Relaxed surfaces of SrZr2CN2 (P-3m1)

Miller indices refer to the conventional cell with roughly a = 3.4 Å, c = 25.9 Å. A slab's termination, or an adsorbate's site, needn't be the most stable one. Unless it was free, the lattice is the bulk crystal's, which may come from another functional.

A (01-16) slab (15 C, 30 N, 15 Sr and 30 Zr atoms), relaxed in r2SCAN:
90
Lattice="3.3555 0 0 0 31.2578 0 0 0 25.6009" pbc="T T F"
Sr 1.678 5.4 7.662
Sr 1.678 29.571 7.695
Sr 1.678 22.472 7.771
N 0 0.446 7.91
N 0 7.565 7.861
C 0 10.741 8.036
N 0 24.59 7.954
Zr 1.678 1.871 8.121
N 0 3.473 8.119
Zr 1.678 8.968 8.058
Zr 1.678 12.318 8.113
C 0 14.02 8.096
Zr 1.678 15.649 8.173
C 0 17.305 8.152
Zr 1.678 18.963 8.246
N 0 20.473 8.219
Zr 1.678 26.027 8.159
N 0 27.621 8.153
N 1.678 2.003 10.196
N 1.678 9.067 10.171
N 1.678 26.177 10.231
Zr 0 3.612 10.32
Sr 0 7.041 10.323
Zr 0 27.783 10.343
Zr 0 10.622 10.37
C 1.678 12.272 10.365
Zr 0 13.958 10.429
C 1.678 15.608 10.421
C 1.678 18.959 10.442
Zr 0 20.669 10.444
Sr 0 24.108 10.414
Sr 0 31.211 10.369
N 1.678 5.064 10.481
Zr 0 17.274 10.481
N 1.678 29.24 10.51
N 1.678 22.154 10.564
N 0 3.644 12.621
N 0 10.717 12.59
Zr 1.678 12.239 12.74
N 0 27.823 12.656
Sr 1.678 1.621 12.8
Zr 1.678 5.163 12.782
Sr 1.678 8.679 12.795
C 0 13.911 12.769
Zr 1.678 15.572 12.793
C 0 17.25 12.8
Zr 1.678 18.928 12.808
C 0 20.588 12.832
Sr 1.678 25.821 12.806
Zr 1.678 29.337 12.819
N 0 6.677 12.945
Zr 1.678 22.26 12.861
N 0 23.783 13.011
N 0 30.855 12.98
N 1.678 12.346 15.037
N 1.678 5.26 15.091
Zr 0 17.225 15.12
N 1.678 29.436 15.12
Sr 0 3.289 15.232
Sr 0 10.392 15.187
Zr 0 13.831 15.157
C 1.678 15.541 15.159
C 1.678 18.892 15.18
Zr 0 20.542 15.172
C 1.678 22.227 15.236
Zr 0 23.877 15.231
Zr 0 6.717 15.258
Sr 0 27.458 15.278
Zr 0 30.888 15.281
N 1.678 1.239 15.405
N 1.678 8.323 15.37
N 1.678 25.433 15.43
N 0 6.878 17.448
Zr 1.678 8.472 17.442
N 0 14.027 17.382
Zr 1.678 15.537 17.355
C 0 17.195 17.449
Zr 1.678 18.851 17.428
Zr 1.678 1.371 17.48
C 0 20.479 17.505
Zr 1.678 22.181 17.487
Zr 1.678 25.532 17.543
N 0 31.027 17.482
N 0 9.91 17.647
C 0 23.758 17.565
N 0 2.796 17.691
N 0 26.934 17.74
Sr 1.678 12.028 17.83
Sr 1.678 4.929 17.906
Sr 1.678 29.1 17.939

A (0001) slab (6 C, 12 N, 6 Sr and 12 Zr atoms), relaxed in r2SCAN:
36
Lattice="3.3555 0 0 0 5.812 0 0 0 41.343" pbc="T T F"
Sr 0 0.108 7.953
N 1.678 4.936 9.413
N 0 1.842 9.608
Zr 0 3.74 10.525
Zr 1.678 0.937 10.722
N 1.678 2.939 11.793
N 0 0.006 11.956
Sr 1.678 4.811 13.547
Sr 0 1.943 13.604
N 1.678 0.977 15.41
N 0 3.866 15.441
Zr 1.678 2.904 16.566
Zr 0 5.802 16.557
C 0 1.933 17.975
C 1.678 4.848 17.962
Zr 1.678 0.968 19.301
Zr 0 3.872 19.31
C 1.678 2.91 20.667
C 0 5.808 20.676
Zr 0 1.938 22.041
Zr 1.678 4.846 22.033
C 1.678 0.973 23.368
C 0 3.87 23.381
Zr 0 0.002 24.777
Zr 1.678 2.916 24.786
N 0 1.929 25.933
N 1.678 4.852 25.902
Sr 1.678 0.963 27.739
Sr 0 3.907 27.796
N 1.678 2.9 29.387
N 0 5.779 29.55
Zr 0 1.969 30.621
Zr 1.678 4.978 30.818
N 1.678 1.064 31.735
N 0 3.782 31.929
Sr 1.678 2.798 33.39
